Relaxed structures from a DFT study of an adlayer of Cp on Si-terminated Mo3Si(110)

They can include metastable forms and reference structures, such as a clean host or a free molecule. Learned potentials proposed many of the starting structures, and made any amorphous part.

A slab (C40H40Mo72Si36), relaxed in rev-vdW-DF2 with the first 48 atoms held:
188
Lattice="14.6733 0 0 -4.8911 13.8341 0 0 0 25" pbc="T T F"
Si 7.337 0 6
Si 3.261 1.153 6
Si -0.815 2.306 6
Si 9.782 3.459 6
Si 5.706 4.611 6
Si 1.63 5.764 6
Si -2.446 6.917 6
Si 8.152 8.07 6
Si 4.076 9.223 6
Si 0 10.376 6
Si -4.076 11.528 6
Si 6.522 12.681 6
Mo 0.815 0.288 6.865
Mo 9.782 0.865 6.865
Mo 7.337 2.594 6.865
Mo 1.63 3.17 6.865
Mo -0.815 4.9 6.865
Mo 8.152 5.476 6.865
Mo 5.706 7.205 6.865
Mo 0 7.782 6.865
Mo -2.446 9.511 6.865
Mo 6.521 10.087 6.865
Mo 4.076 11.817 6.865
Mo -1.63 12.393 6.865
Mo 5.299 0.576 7.729
Mo 12.635 0.576 7.729
Mo 4.484 2.882 7.729
Mo 11.82 2.882 7.729
Mo 3.668 5.188 7.729
Mo 11.005 5.188 7.729
Mo 2.853 7.493 7.729
Mo 10.19 7.493 7.729
Mo 2.038 9.799 7.729
Mo 9.375 9.799 7.729
Mo 1.223 12.105 7.729
Mo 8.559 12.105 7.729
Mo 8.152 0.288 8.594
Mo 2.446 0.865 8.594
Mo 0 2.594 8.594
Mo 8.967 3.17 8.594
Mo 6.522 4.9 8.594
Mo 0.815 5.476 8.594
Mo -1.63 7.205 8.594
Mo 7.337 7.782 8.594
Mo 4.891 9.511 8.594
Mo -0.815 10.087 8.594
Mo -3.261 11.817 8.594
Mo 5.706 12.393 8.594
Si -0.004 0.018 9.434
Si 10.614 1.146 9.398
Si 6.522 2.304 9.421
Si -1.611 4.601 9.43
Si 8.976 5.762 9.437
Si 4.891 6.937 9.436
Si 0.827 8.064 9.395
Si 11.41 9.221 9.428
Si 7.311 10.39 9.444
Si 3.258 11.513 9.442
Si -0.812 12.67 9.44
Si 2.438 3.481 9.46
Mo 4.136 1.454 10.307
Mo 10.712 3.751 10.303
Mo 4.827 4.326 10.341
Mo 11.342 6.567 10.332
Mo 9.036 8.375 10.312
Mo 9.681 11.242 10.297
Mo 1.549 13.487 10.329
Mo 12.942 2.001 10.392
Mo 2.531 6.119 10.36
Mo 3.156 8.923 10.387
Mo 0.901 10.668 10.364
Mo 7.418 13.038 10.368
Mo 8.59 1.755 11.06
Mo 7.753 4.067 11.083
Mo -0.408 6.346 11.116
Mo -1.189 8.678 11.071
Mo -2.037 10.974 11.098
Mo 4.475 13.262 11.123
Mo 1.227 1.715 11.157
Mo 0.386 4.019 11.166
Mo 6.946 6.347 11.183
Mo 6.123 8.629 11.154
Mo 5.275 10.936 11.161
Mo -2.845 13.27 11.175
Mo 5.769 2.076 11.956
Mo 3.217 3.686 12.033
Mo 10.662 8.973 11.993
Mo 9.761 6 12.141
Mo 8.065 10.584 12.053
Mo -0.053 12.914 12.121
Mo 11.202 1.391 12.194
Mo 12.299 4.481 12.207
Mo 4.32 6.594 12.167
Mo 1.429 8.304 12.155
Mo 2.494 11.395 12.202
Mo 9.201 13.552 12.187
Si 9.773 3.451 12.608
Si 10.553 11.437 12.65
Si 7.417 0.183 12.671
Si 13.79 2.366 12.738
Si 1.629 5.693 12.669
Si -2.342 7.091 12.692
Si 4.026 9.277 12.72
Si 6.516 12.604 12.67
Si 8.261 8.059 12.837
Si -0.146 10.29 12.827
Si 3.389 1.171 12.852
Si 5.818 4.551 12.873
C 11.329 5.682 14.141
C 1.532 12.595 14.134
C 11.799 1.166 14.305
H 7.928 2.601 14.347
H 10.215 5.683 14.286
C 2.06 8.11 14.255
H -1.8 9.592 14.312
H 0.42 12.591 14.288
C 2.04 6.583 14.389
C 3.526 8.565 14.439
H -2.173 12.232 14.362
C 6.924 13.469 14.407
C 14.058 0.379 14.531
C 13.265 1.641 14.471
H 1.258 2.879 14.527
C 12.097 4.502 14.511
C 3.47 6.183 14.509
C 4.299 7.29 14.46
C 2.329 11.444 14.523
C 8.359 13.098 14.547
C 7.182 0.003 14.582
C 12.125 6.901 14.603
H 6.236 9.799 14.607
H 5.364 7.264 14.67
C -1.032 10.295 14.689
H 0.445 0.361 14.77
C 2.863 1.272 14.781
H 11.61 3.568 14.781
C 6.294 4.118 14.808
H 3.759 5.175 14.79
C 7.802 8.143 14.776
H 1.877 10.501 14.817
H 8.688 12.091 14.779
H 2.243 0.365 14.852
C 7.613 3.451 14.948
H 7.174 7.245 14.877
H 1.373 8.614 14.936
H 6.618 0.828 15.028
H 11.096 1.635 15.008
C 2.157 2.552 15.048
H 5.466 3.399 14.963
C 7.175 9.461 15.043
H 11.578 7.731 15.063
C -1.618 11.61 15.062
C -1.384 4.98 15.205
H 1.373 6.17 15.163
C 3.519 11.962 15.182
H 6.252 13.03 15.162
C 3.487 13.325 15.247
H 13.445 2.307 15.329
C -1.377 6.338 15.279
H 3.71 9.202 15.322
H -0.603 4.327 15.597
C 8.985 8.122 15.645
H 4.32 11.331 15.572
H 9.144 0.137 15.676
C 3.98 1.273 15.747
H -0.594 6.948 15.723
H 9.642 7.263 15.754
H 4.688 0.457 15.858
C 8.333 4.055 15.939
C 6.32 5.145 15.887
C 2.816 3.218 16.048
C -0.421 9.826 15.954
C 7.954 10.135 15.952
H 0.028 8.851 16.116
H 5.479 5.77 16.173
H 9.341 3.784 16.258
C 9.084 9.313 16.313
H 7.742 11.118 16.369
C -1.347 11.874 16.376
C 3.944 2.423 16.483
H 2.535 4.185 16.467
C 7.522 5.102 16.528
C -0.603 10.766 16.929
H -1.644 12.765 16.927
H 9.872 9.599 17.01
H 4.651 2.711 17.261
H 7.824 5.739 17.359
H -0.27 10.686 17.963

A slab (C45H45Mo72Si36), relaxed in rev-vdW-DF2 with the first 48 atoms held:
198
Lattice="14.6733 0 0 -4.8911 13.8341 0 0 0 25" pbc="T T F"
Si 7.337 0 6
Si 3.261 1.153 6
Si -0.815 2.306 6
Si 9.782 3.459 6
Si 5.706 4.611 6
Si 1.63 5.764 6
Si -2.446 6.917 6
Si 8.152 8.07 6
Si 4.076 9.223 6
Si 0 10.376 6
Si -4.076 11.528 6
Si 6.522 12.681 6
Mo 0.815 0.288 6.865
Mo 9.782 0.865 6.865
Mo 7.337 2.594 6.865
Mo 1.63 3.17 6.865
Mo -0.815 4.9 6.865
Mo 8.152 5.476 6.865
Mo 5.706 7.205 6.865
Mo 0 7.782 6.865
Mo -2.446 9.511 6.865
Mo 6.521 10.087 6.865
Mo 4.076 11.817 6.865
Mo -1.63 12.393 6.865
Mo 5.299 0.576 7.729
Mo 12.635 0.576 7.729
Mo 4.484 2.882 7.729
Mo 11.82 2.882 7.729
Mo 3.668 5.188 7.729
Mo 11.005 5.188 7.729
Mo 2.853 7.493 7.729
Mo 10.19 7.493 7.729
Mo 2.038 9.799 7.729
Mo 9.375 9.799 7.729
Mo 1.223 12.105 7.729
Mo 8.559 12.105 7.729
Mo 8.152 0.288 8.594
Mo 2.446 0.865 8.594
Mo 0 2.594 8.594
Mo 8.967 3.17 8.594
Mo 6.522 4.9 8.594
Mo 0.815 5.476 8.594
Mo -1.63 7.205 8.594
Mo 7.337 7.782 8.594
Mo 4.891 9.511 8.594
Mo -0.815 10.087 8.594
Mo -3.261 11.817 8.594
Mo 5.706 12.393 8.594
Si 0.005 0.005 9.443
Si 10.58 1.172 9.42
Si 6.531 2.299 9.436
Si 2.448 3.453 9.429
Si 13.033 4.62 9.432
Si 8.978 5.753 9.424
Si 4.88 6.912 9.417
Si 0.808 8.067 9.448
Si -3.236 9.213 9.432
Si 7.345 10.373 9.437
Si 3.262 11.536 9.431
Si -0.803 12.678 9.468
Mo 4.146 1.448 10.328
Mo 12.927 1.996 10.326
Mo 4.827 4.294 10.308
Mo 2.506 6.066 10.32
Mo 9.088 8.366 10.309
Mo 3.195 8.91 10.32
Mo 0.883 10.685 10.316
Mo 9.724 11.214 10.33
Mo 7.403 13.029 10.287
Mo 10.691 3.795 10.401
Mo 11.326 6.599 10.401
Mo 1.56 13.512 10.352
Mo 1.251 1.705 11.114
Mo 8.556 1.728 11.135
Mo 0.421 4.03 11.126
Mo 7.72 4.059 11.143
Mo 6.895 6.328 11.112
Mo -1.208 8.655 11.149
Mo 6.076 8.658 11.093
Mo 5.287 10.947 11.124
Mo 4.481 13.272 11.126
Mo -0.396 6.318 11.153
Mo -2.031 10.944 11.16
Mo -2.831 13.256 11.157
Mo 5.79 2.033 11.991
Mo 3.196 3.72 11.992
Mo 4.148 6.656 11.981
Mo 1.606 8.315 12.016
Mo 8.079 10.663 12.035
Mo 2.532 11.26 11.999
Mo -0.064 12.938 12.109
Mo 9.055 13.546 12.109
Mo 11.237 1.32 12.19
Mo 12.415 4.32 12.231
Mo 9.581 6.085 12.208
Mo 10.731 9.101 12.187
Si 13.868 2.243 12.589
Si 8.088 8.134 12.555
Si 6.556 12.658 12.635
Si 9.693 3.495 12.706
Si -2.379 6.913 12.734
Si 7.362 0.018 12.838
Si 3.343 1.173 12.839
Si 5.63 4.619 12.816
Si 1.669 5.72 12.81
Si 4.044 9.213 12.849
Si 0.16 10.358 12.82
Si -4.058 11.581 12.822
H 14.117 0.142 14.148
H -1.678 12.146 14.15
C 12.846 2.921 14.319
H 2.787 3.082 14.256
C 11.837 4.016 14.324
C 10.083 6.447 14.294
C 9.018 7.496 14.26
C 11.431 7.161 14.445
H 5.2 7.792 14.433
C 12.086 1.65 14.497
C 10.727 1.902 14.492
C 10.454 3.362 14.462
C 11.081 8.617 14.469
C 9.701 8.798 14.452
H 6.821 9.942 14.515
H 0.591 1.654 14.632
C 2.82 2.008 14.602
H 1.115 8.177 14.588
C 4.835 8.822 14.646
C 9.362 12.983 14.632
H 9.971 1.154 14.713
C -0.363 10.402 14.748
C -0.843 11.8 14.747
H -3.13 13.029 14.675
H 6.051 3.295 14.753
C 5.946 4.392 14.768
C 1.504 5.951 14.77
H 8.111 7.291 14.846
H -2.901 9.396 14.781
H -1.089 9.581 14.786
H 9.179 9.687 14.792
H 4.189 11.916 14.844
C -3.994 12.371 14.77
C 2.805 13.729 14.77
H 12.528 0.735 14.863
H -0.936 3.109 14.934
H 8.133 4.897 14.908
H 1.868 13.154 14.927
H 12.067 4.855 14.983
H 9.911 5.631 14.996
H 2.586 5.999 14.991
C 0.814 7.229 15.036
C 5.943 9.696 15.113
C 1.514 1.646 15.199
H 9.832 3.705 15.304
C 7.139 5.07 15.303
H 12.028 6.831 15.308
C 3.902 12.87 15.284
H 3.812 4.535 15.556
C 4.836 4.891 15.615
C 0.782 4.968 15.605
C 8.503 12.405 15.555
C -0.091 12.528 15.64
C 7.665 1.042 15.715
C 3.766 1.871 15.741
H 6.98 1.884 15.656
H 4.831 2.064 15.684
H 1.066 3.924 15.716
H 7.432 12.589 15.652
H 2.975 8.226 15.814
C 3.884 8.821 15.787
C 0.698 10.39 15.763
H -0.2 13.591 15.831
C -0.209 7.016 15.913
C 10.573 11.492 15.92
H 1.255 9.517 16.079
C -0.226 5.609 16.267
C 6.762 5.915 16.308
H -0.881 7.774 16.314
C 0.849 11.649 16.278
C 5.654 10.149 16.365
H -3.274 10.932 16.355
C 9.264 11.504 16.364
C 4.397 13.423 16.43
C 1.681 1.31 16.506
C 5.327 5.803 16.499
C 8.586 0.832 16.698
C 3.084 1.458 16.845
C 4.37 9.612 16.781
H 7.416 6.568 16.887
H -0.916 5.152 16.977
H 6.272 10.818 16.963
H 1.584 11.949 17.025
H 5.182 13.004 17.058
H 0.9 0.966 17.185
H 4.75 6.364 17.232
H 8.863 10.913 17.188
H 8.778 1.491 17.545
H 3.887 9.815 17.737
H 3.521 1.246 17.821

A slab (C45H45Mo72Si36), relaxed in rev-vdW-DF2 with the first 48 atoms held:
198
Lattice="14.6733 0 0 -4.8911 13.8341 0 0 0 25" pbc="T T F"
Si 7.337 0 6
Si 3.261 1.153 6
Si -0.815 2.306 6
Si 9.782 3.459 6
Si 5.706 4.611 6
Si 1.63 5.764 6
Si -2.446 6.917 6
Si 8.152 8.07 6
Si 4.076 9.223 6
Si 0 10.376 6
Si -4.076 11.528 6
Si 6.522 12.681 6
Mo 0.815 0.288 6.865
Mo 9.782 0.865 6.865
Mo 7.337 2.594 6.865
Mo 1.63 3.17 6.865
Mo -0.815 4.9 6.865
Mo 8.152 5.476 6.865
Mo 5.706 7.205 6.865
Mo 0 7.782 6.865
Mo -2.446 9.511 6.865
Mo 6.521 10.087 6.865
Mo 4.076 11.817 6.865
Mo -1.63 12.393 6.865
Mo 5.299 0.576 7.729
Mo 12.635 0.576 7.729
Mo 4.484 2.882 7.729
Mo 11.82 2.882 7.729
Mo 3.668 5.188 7.729
Mo 11.005 5.188 7.729
Mo 2.853 7.493 7.729
Mo 10.19 7.493 7.729
Mo 2.038 9.799 7.729
Mo 9.375 9.799 7.729
Mo 1.223 12.105 7.729
Mo 8.559 12.105 7.729
Mo 8.152 0.288 8.594
Mo 2.446 0.865 8.594
Mo 0 2.594 8.594
Mo 8.967 3.17 8.594
Mo 6.522 4.9 8.594
Mo 0.815 5.476 8.594
Mo -1.63 7.205 8.594
Mo 7.337 7.782 8.594
Mo 4.891 9.511 8.594
Mo -0.815 10.087 8.594
Mo -3.261 11.817 8.594
Mo 5.706 12.393 8.594
Si 0 0.005 9.447
Si 10.581 1.166 9.426
Si 6.528 2.303 9.435
Si 2.445 3.461 9.428
Si 13.036 4.617 9.433
Si 8.976 5.752 9.425
Si 4.88 6.915 9.422
Si 0.809 8.069 9.447
Si -3.241 9.21 9.428
Si 7.341 10.372 9.441
Si 3.262 11.53 9.437
Si -0.81 12.68 9.441
Mo 4.145 1.464 10.321
Mo 12.936 1.99 10.331
Mo 4.827 4.301 10.314
Mo 2.506 6.077 10.329
Mo 9.087 8.362 10.309
Mo 3.194 8.914 10.329
Mo 0.879 10.684 10.322
Mo 9.721 11.209 10.327
Mo 7.406 13.022 10.3
Mo 1.573 13.517 10.335
Mo 10.693 3.785 10.397
Mo 11.323 6.588 10.396
Mo 1.254 1.716 11.122
Mo 8.551 1.718 11.143
Mo 0.426 4.045 11.132
Mo 7.723 4.051 11.13
Mo 6.892 6.318 11.12
Mo -1.216 8.656 11.143
Mo 6.08 8.655 11.1
Mo -2.033 10.943 11.136
Mo 5.282 10.946 11.132
Mo -2.834 13.257 11.137
Mo 4.477 13.266 11.141
Mo -0.399 6.325 11.151
Mo 5.785 2.024 11.987
Mo 3.2 3.736 11.995
Mo 4.149 6.652 12.001
Mo 1.591 8.357 12.019
Mo 8.097 10.659 12.05
Mo 2.503 11.258 12.017
Mo -0.052 12.95 12.014
Mo 9.095 13.546 12.123
Mo 11.249 1.303 12.184
Mo 12.406 4.314 12.23
Mo 9.584 6.067 12.209
Mo 10.729 9.09 12.187
Si -0.794 2.249 12.596
Si 8.099 8.122 12.557
Si 9.695 3.475 12.701
Si -2.394 6.912 12.725
Si 6.579 12.643 12.651
Si 3.292 1.147 12.805
Si 5.605 4.597 12.844
Si 1.685 5.753 12.826
Si 4.045 9.227 12.846
Si 0.08 10.406 12.845
Si -4.037 11.572 12.809
Si 7.323 0.005 12.87
H 14.546 0.261 14.173
C 12.86 2.91 14.313
C 11.82 3.979 14.321
C 10.09 6.418 14.304
C 9.02 7.463 14.27
C 12.134 1.623 14.49
C 10.768 1.835 14.488
H 3.324 2.807 14.506
H 6.405 3.023 14.493
C 10.456 3.289 14.453
H 8.22 4.939 14.502
C 11.434 7.137 14.454
H 5.04 7.74 14.486
C 11.08 8.589 14.471
C 9.701 8.768 14.461
H 6.875 9.699 14.544
H -1.682 10.684 14.452
H 1.192 7.266 14.639
H -2.758 12.831 14.581
C 9.685 13.071 14.602
H 10.031 1.068 14.709
C 3.008 1.754 14.68
C 6.161 4.085 14.702
C 1.292 6.165 14.715
C 4.774 8.81 14.65
C -0.644 10.427 14.701
H 12.623 0.715 14.813
H -0.898 5.623 14.822
H -2.891 9.347 14.798
H 9.182 9.658 14.804
H 4.184 11.835 14.756
C -3.721 12.345 14.761
C 2.731 13.598 14.821
H -0.931 3.121 14.934
H 8.111 7.256 14.853
H 0.822 2.249 14.954
H 12.002 4.807 15.007
H 9.923 5.601 15.008
H -0.765 8.17 14.96
H 1.822 12.98 14.975
C 7.334 4.875 15.118
C 5.959 9.577 15.121
C 3.893 12.767 15.239
H 9.816 3.622 15.287
C 0.083 5.524 15.273
H 12.03 6.825 15.33
C -0.391 9.118 15.337
C 1.694 1.738 15.352
H 4.966 0.878 15.457
H 3.411 6.081 15.542
H -0.044 12.475 15.456
C 8.769 12.526 15.51
C 3.906 1.04 15.629
C 2.377 5.766 15.642
C 0.035 11.398 15.579
H 7.708 12.762 15.59
H 2.797 8.529 15.748
C 7.622 0.89 15.802
H 6.891 1.694 15.843
C 5.197 4.267 15.812
C 3.792 8.963 15.757
H 4.232 3.78 15.888
C -3.913 11.469 15.889
C 7.06 5.509 16.295
H -3.139 10.851 16.342
C 9.44 11.561 16.306
C 4.463 13.322 16.346
C 0.431 4.808 16.38
C 0.423 9.305 16.42
C 5.691 10.097 16.35
C 1.802 1.08 16.539
C 1.859 4.954 16.606
C 0.688 10.722 16.571
C 3.173 0.629 16.702
C 8.632 0.7 16.695
C 5.731 5.123 16.728
C 4.342 9.724 16.741
H 7.717 6.194 16.833
H 6.368 10.711 16.945
H 5.317 12.925 16.895
H -0.24 4.212 17.001
H 0.813 8.516 17.065
H 8.982 10.978 17.105
H 0.996 0.901 17.252
H 2.412 4.477 17.415
H 1.305 11.168 17.35
H 3.544 0.043 17.543
H 8.866 1.349 17.539
H 5.246 5.469 17.641
H 3.853 10.03 17.666

A slab (C45H45Mo72Si36), relaxed in rev-vdW-DF2 with the first 48 atoms held:
198
Lattice="14.6733 0 0 -4.8911 13.8341 0 0 0 25" pbc="T T F"
Si 7.337 0 6
Si 3.261 1.153 6
Si -0.815 2.306 6
Si 9.782 3.459 6
Si 5.706 4.611 6
Si 1.63 5.764 6
Si -2.446 6.917 6
Si 8.152 8.07 6
Si 4.076 9.223 6
Si 0 10.376 6
Si -4.076 11.528 6
Si 6.522 12.681 6
Mo 0.815 0.288 6.865
Mo 9.782 0.865 6.865
Mo 7.337 2.594 6.865
Mo 1.63 3.17 6.865
Mo -0.815 4.9 6.865
Mo 8.152 5.476 6.865
Mo 5.706 7.205 6.865
Mo 0 7.782 6.865
Mo -2.446 9.511 6.865
Mo 6.521 10.087 6.865
Mo 4.076 11.817 6.865
Mo -1.63 12.393 6.865
Mo 5.299 0.576 7.729
Mo 12.635 0.576 7.729
Mo 4.484 2.882 7.729
Mo 11.82 2.882 7.729
Mo 3.668 5.188 7.729
Mo 11.005 5.188 7.729
Mo 2.853 7.493 7.729
Mo 10.19 7.493 7.729
Mo 2.038 9.799 7.729
Mo 9.375 9.799 7.729
Mo 1.223 12.105 7.729
Mo 8.559 12.105 7.729
Mo 8.152 0.288 8.594
Mo 2.446 0.865 8.594
Mo 0 2.594 8.594
Mo 8.967 3.17 8.594
Mo 6.522 4.9 8.594
Mo 0.815 5.476 8.594
Mo -1.63 7.205 8.594
Mo 7.337 7.782 8.594
Mo 4.891 9.511 8.594
Mo -0.815 10.087 8.594
Mo -3.261 11.817 8.594
Mo 5.706 12.393 8.594
Si 10.596 1.154 9.441
Si 6.543 2.311 9.445
Si 2.451 3.467 9.422
Si -1.615 4.617 9.43
Si 8.968 5.751 9.433
Si 4.873 6.92 9.443
Si 0.799 8.087 9.41
Si -3.249 9.229 9.432
Si 7.358 10.379 9.447
Si 3.258 11.531 9.415
Si -0.81 12.661 9.465
Si -4.891 13.832 9.451
Mo 4.153 1.459 10.299
Mo 12.95 1.967 10.347
Mo 10.688 3.783 10.313
Mo 4.818 4.317 10.305
Mo 2.51 6.121 10.338
Mo 11.315 6.599 10.334
Mo 9.061 8.368 10.287
Mo 3.145 8.923 10.317
Mo 7.401 13.002 10.321
Mo 1.593 13.501 10.335
Mo 0.92 10.687 10.378
Mo 9.707 11.207 10.374
Mo 1.245 1.72 11.128
Mo 8.604 1.741 11.145
Mo 0.439 4.052 11.091
Mo 6.934 6.312 11.148
Mo -0.355 6.354 11.115
Mo 6.096 8.626 11.091
Mo -1.238 8.656 11.128
Mo 5.283 10.947 11.075
Mo 7.783 4.048 11.169
Mo -2.098 10.968 11.164
Mo -2.875 13.269 11.163
Mo 4.482 13.258 11.175
Mo 5.789 2.054 11.98
Mo 3.18 3.724 11.989
Mo 12.341 4.352 12.044
Mo -0.068 13.022 12.037
Mo 4.162 6.635 12.129
Mo 10.687 8.939 12.106
Mo 8.014 10.573 12.095
Mo 8.988 13.548 12.12
Mo 11.345 1.358 12.238
Mo 1.464 8.244 12.163
Mo 2.603 11.305 12.22
Mo 9.728 6.07 12.271
Si 8.135 8.087 12.582
Si 4.046 9.184 12.596
Si -0.719 2.393 12.671
Si 9.895 3.495 12.697
Si -2.333 6.858 12.673
Si -0.093 10.443 12.653
Si 7.38 0.056 12.847
Si 3.353 1.231 12.789
Si 5.671 4.571 12.77
Si 1.621 5.729 12.84
Si 6.478 12.566 12.751
Si 10.584 11.547 12.908
H 6.39 9.683 13.932
C 12.991 0.877 14.134
C 10.802 7.562 14.143
H 10.456 8.654 14.131
H 8.402 13.617 14.181
H -0.041 4.928 14.282
C 3.016 9.901 14.335
C 2 10.993 14.319
C 0.899 8.885 14.418
C 0.615 10.347 14.419
H -1.513 12.295 14.356
H 7.038 2.73 14.497
C 2.261 8.619 14.471
H 10.783 0.714 14.605
C 11.689 1.328 14.567
C 13.951 1.911 14.614
H 1.941 3.157 14.565
C 9.927 6.531 14.64
H 0.125 8.143 14.581
C 6.774 10.474 14.577
H 5.084 11.899 14.563
C 3.131 0.7 14.663
C 0.948 5.187 14.705
H 8.842 6.624 14.659
C -2.516 7.214 14.653
C 6.176 11.828 14.671
C 7.537 0.531 14.767
H 2.036 0.645 14.781
H 0.305 1.624 14.845
C 5.567 4.909 14.777
H 3.53 5.89 14.751
C 4.607 6.038 14.792
H 2.701 7.704 14.849
H -1.786 8.002 14.84
C -1.122 13.201 14.815
H 9.685 10.886 14.928
C -4.019 11.426 14.906
H 6.509 0.179 14.988
H 3.898 10.062 14.974
H 2.18 11.839 14.98
C 7.599 1.982 15.053
H 5.23 3.927 15.132
C 1.716 4.019 15.193
C 5.281 7.161 15.248
H -2.607 9.655 15.172
H -0.03 10.69 15.241
C 6.8 5.457 15.309
C 11.879 2.459 15.435
H 7.715 4.882 15.43
H 4.858 8.15 15.41
C 13.203 2.796 15.491
C 10.676 5.7 15.537
C 3.831 1.545 15.646
C 11.986 6.1 15.565
C 6.631 6.803 15.553
C 7.652 10.309 15.634
C -2.992 10.584 15.574
H 9.806 13.398 15.696
H 3.67 2.608 15.764
H 8.261 9.425 15.826
C -4.153 12.589 15.823
C -0.193 13.278 15.825
C 3.575 13.773 15.764
H 11.06 2.955 15.945
C 0.852 6.06 15.896
H 7.38 7.489 15.941
C 6.749 12.387 15.895
H 3.75 12.71 15.912
H 0.28 6.977 15.972
C 8.442 2.205 16.102
H -1.018 3.613 16.051
H 10.243 4.875 16.098
H -1.878 5.652 16.137
H 0.403 12.457 16.221
C 4.744 0.793 16.328
H 6.503 13.357 16.316
C 7.629 11.485 16.447
C 8.973 0.932 16.55
C 2.068 4.221 16.501
H 8.658 3.168 16.565
C -2.621 11.165 16.749
C 1.519 5.482 16.939
C -3.343 12.411 16.904
H 5.436 1.153 17.09
H 2.644 3.554 17.138
H 8.225 11.639 17.344
H 9.649 0.799 17.395
H -1.887 10.773 17.455
H -3.247 13.091 17.751
H 1.612 5.891 17.945
